Relaxed structures: Cmcm Nb2B3(010) on R-3m RbTmO2(10-14)

5 cells of Nb2B3(010) on 2 of RbTmO2(10-14), with [10-2] along [1-210]; the film is strained by +4.2% and −4.2% in the plane and +0.3% along its normal. The learned potential PET-MAD placed the film on the substrate, for up to three pairs of terminations. DFT then relaxed up to 6 Å on each side of the interface, with the rest of the substrate held and the rest of the film rigid, and the same atoms of each slab alone.

The interface (60 B, 40 Nb, 32 O, 16 Rb and 16 Tm atoms), relaxed in r2SCAN+rVV10:
164
Lattice="6.8065 0 0 0 7.5617 0 0 0 51.84" pbc="T T F"
Rb 1.709 4.292 6.516
Rb 5.112 4.292 6.516
O 3.4 6.624 6.831
O 6.804 6.624 6.831
Tm 1.7 0.462 7.106
Tm 5.104 0.462 7.106
O 3.402 2.032 7.215
O 6.805 2.032 7.215
O 1.701 0.632 9.291
O 5.105 0.632 9.291
Tm 0 2.183 9.498
Tm 3.403 2.183 9.498
Rb 0.003 5.848 9.499
Rb 3.406 5.848 9.499
O 1.701 3.636 9.787
O 5.104 3.636 9.787
O 0 2.214 11.853
O 3.403 2.214 11.853
Tm 1.702 3.684 12.108
Tm 5.105 3.684 12.108
Rb 1.702 7.465 12.108
Rb 5.105 7.465 12.108
O 0 5.154 12.364
O 3.403 5.154 12.364
O 1.702 3.746 14.371
O 5.105 3.746 14.371
Rb 0 1.435 14.626
Rb 3.403 1.435 14.626
Tm 0 5.216 14.626
Tm 3.403 5.216 14.626
O 1.702 6.686 14.882
O 5.105 6.686 14.882
O 0 5.277 16.889
O 3.403 5.277 16.889
Rb 1.702 2.967 17.144
Rb 5.105 2.967 17.144
Tm 1.702 6.748 17.144
Tm 5.105 6.748 17.144
O 0 0.656 17.4
O 3.403 0.656 17.4
O 1.702 6.809 19.407
O 5.105 6.809 19.407
Tm 0 0.718 19.663
Tm 3.403 0.718 19.663
Rb 0 4.498 19.663
Rb 3.403 4.498 19.663
O 1.702 2.188 19.918
O 5.105 2.188 19.918
O 0 0.791 21.919
O 3.397 0.794 21.921
Tm 1.692 2.251 22.182
Tm 5.098 2.256 22.18
Rb 5.115 6.072 22.199
Rb 1.716 6.06 22.262
O 6.798 3.779 22.549
O 3.391 3.734 22.583
O 5.132 2.213 24.328
O 1.636 2.238 24.369
Tm 3.363 3.467 24.842
Tm 6.761 3.597 24.806
Rb 3.526 7.43 24.825
Rb 0.094 0.07 24.861
O 1.857 5.077 25.547
O 5.044 4.702 25.647
Nb 4.949 4.125 27.65
Nb 2.081 5.564 27.567
Nb 3.543 1.136 27.829
Nb 0.834 2.527 27.841
Nb 6.233 7.16 27.895
B 1.507 0.295 28.512
B 2.869 3.391 28.496
B 0.13 4.862 28.521
B 4.162 6.351 28.482
B 5.579 1.872 28.551
B 4.219 2.622 29.426
B 1.495 4.109 29.391
B 5.553 5.606 29.404
B 2.838 7.113 29.394
B 0.131 1.081 29.464
Nb 3.523 4.867 30.338
Nb 4.881 0.319 30.361
Nb 2.173 1.857 30.372
Nb 6.259 3.37 30.365
Nb 0.803 6.361 30.355
B 2.842 7.127 31.249
B 0.127 1.087 31.262
B 4.212 2.607 31.256
B 1.491 4.117 31.252
B 5.563 5.618 31.251
B 1.49 0.324 32.148
B 2.847 3.36 32.147
B 0.124 4.869 32.149
B 4.205 6.376 32.145
B 5.569 1.845 32.151
Nb 3.528 1.086 33.045
Nb 0.805 2.598 33.045
Nb 4.889 4.111 33.045
Nb 2.166 5.623 33.045
Nb 6.25 7.135 33.045
B 1.485 0.329 33.96
B 5.569 1.842 33.96
B 2.847 3.354 33.96
B 0.124 4.866 33.96
B 4.208 6.379 33.96
B 0.124 1.085 34.917
B 4.208 2.597 34.917
B 1.485 4.11 34.917
B 5.569 5.622 34.917
B 2.846 7.134 34.917
Nb 4.888 0.329 35.657
Nb 2.166 1.842 35.657
Nb 6.25 3.354 35.657
Nb 3.527 4.866 35.657
Nb 0.804 6.379 35.657
Nb 0.123 1.085 37.505
Nb 4.207 2.597 37.505
Nb 1.484 4.11 37.505
Nb 5.569 5.622 37.505
Nb 2.846 7.134 37.505
B 4.888 0.327 38.244
B 2.166 1.84 38.244
B 6.25 3.352 38.244
B 3.527 4.864 38.244
B 0.804 6.377 38.244
B 3.528 1.085 39.202
B 0.805 2.598 39.202
B 4.889 4.11 39.202
B 2.167 5.622 39.202
B 6.25 7.135 39.202
Nb 1.486 0.33 40.116
Nb 5.57 1.842 40.116
Nb 2.847 3.355 40.116
Nb 0.124 4.867 40.116
Nb 4.208 6.379 40.116
B 3.527 1.084 40.994
B 0.805 2.597 40.994
B 4.888 4.109 40.994
B 2.166 5.621 40.994
B 6.25 7.134 40.994
B 4.888 0.328 41.889
B 2.165 1.841 41.889
B 6.249 3.353 41.889
B 3.526 4.865 41.889
B 0.804 6.378 41.889
Nb 0.125 1.084 42.776
Nb 4.209 2.596 42.776
Nb 1.486 4.108 42.776
Nb 5.57 5.621 42.776
Nb 2.848 7.133 42.776
B 4.889 0.326 43.696
B 2.167 1.839 43.696
B 6.25 3.351 43.696
B 3.528 4.863 43.696
B 0.805 6.376 43.696
B 3.529 1.08 44.621
B 0.806 2.592 44.621
B 4.89 4.104 44.621
B 2.167 5.617 44.621
B 6.251 7.129 44.621
Nb 1.487 0.325 45.338
Nb 5.571 1.837 45.338
Nb 2.848 3.35 45.338
Nb 0.126 4.862 45.338
Nb 4.209 6.374 45.338

The strained slab of Cmcm Nb2B3(010) alone (60 B and 40 Nb atoms), relaxed in r2SCAN+rVV10:
100
Lattice="6.8065 0 0 0 7.5617 0 0 0 30.72" pbc="T T F"
Nb 3.514 1.103 6.572
Nb 0.791 2.616 6.572
Nb 4.875 4.128 6.572
Nb 2.152 5.64 6.572
Nb 6.236 7.153 6.572
B 1.472 0.347 7.296
B 5.556 1.859 7.296
B 2.833 3.372 7.296
B 0.111 4.884 7.296
B 4.195 6.396 7.296
B 0.111 1.103 8.188
B 4.195 2.615 8.188
B 1.472 4.128 8.188
B 5.556 5.64 8.188
B 2.833 7.152 8.188
Nb 4.875 0.347 9.137
Nb 2.152 1.86 9.137
Nb 6.236 3.372 9.137
Nb 3.514 4.884 9.137
Nb 0.791 6.397 9.137
B 0.111 1.103 10.033
B 4.194 2.616 10.033
B 1.472 4.128 10.033
B 5.556 5.64 10.033
B 2.833 7.153 10.033
B 1.472 0.347 10.925
B 5.556 1.86 10.925
B 2.833 3.372 10.925
B 0.111 4.884 10.925
B 4.194 6.397 10.925
Nb 3.514 1.103 11.825
Nb 0.791 2.616 11.825
Nb 4.875 4.128 11.825
Nb 2.153 5.641 11.825
Nb 6.237 7.153 11.825
B 1.472 0.347 12.74
B 5.555 1.859 12.74
B 2.833 3.372 12.74
B 0.11 4.884 12.74
B 4.194 6.396 12.74
B 0.11 1.103 13.697
B 4.194 2.615 13.697
B 1.471 4.127 13.697
B 5.555 5.64 13.697
B 2.833 7.152 13.697
Nb 4.875 0.347 14.437
Nb 2.152 1.859 14.437
Nb 6.236 3.372 14.437
Nb 3.513 4.884 14.437
Nb 0.791 6.396 14.437
Nb 0.109 1.103 16.285
Nb 4.193 2.615 16.285
Nb 1.471 4.127 16.285
Nb 5.555 5.64 16.285
Nb 2.832 7.152 16.285
B 4.875 0.345 17.024
B 2.152 1.857 17.024
B 6.236 3.369 17.024
B 3.513 4.882 17.024
B 0.791 6.394 17.024
B 3.514 1.103 17.981
B 0.791 2.616 17.981
B 4.875 4.128 17.981
B 2.153 5.64 17.981
B 6.237 7.152 17.981
Nb 1.472 0.348 18.895
Nb 5.556 1.86 18.895
Nb 2.833 3.372 18.895
Nb 0.111 4.885 18.895
Nb 4.195 6.397 18.895
B 3.513 1.102 19.773
B 0.791 2.614 19.773
B 4.875 4.127 19.773
B 2.152 5.639 19.773
B 6.236 7.151 19.773
B 4.874 0.346 20.669
B 2.151 1.858 20.669
B 6.235 3.371 20.669
B 3.513 4.883 20.669
B 0.79 6.395 20.669
Nb 0.111 1.101 21.556
Nb 4.195 2.614 21.556
Nb 1.472 4.126 21.556
Nb 5.556 5.638 21.556
Nb 2.834 7.151 21.556
B 4.875 0.344 22.475
B 2.153 1.856 22.475
B 6.237 3.369 22.475
B 3.514 4.881 22.475
B 0.791 6.393 22.475
B 3.515 1.097 23.401
B 0.792 2.61 23.401
B 4.876 4.122 23.401
B 2.153 5.634 23.401
B 6.237 7.147 23.401
Nb 1.473 0.343 24.118
Nb 5.557 1.855 24.118
Nb 2.834 3.367 24.118
Nb 0.112 4.88 24.118
Nb 4.196 6.392 24.118
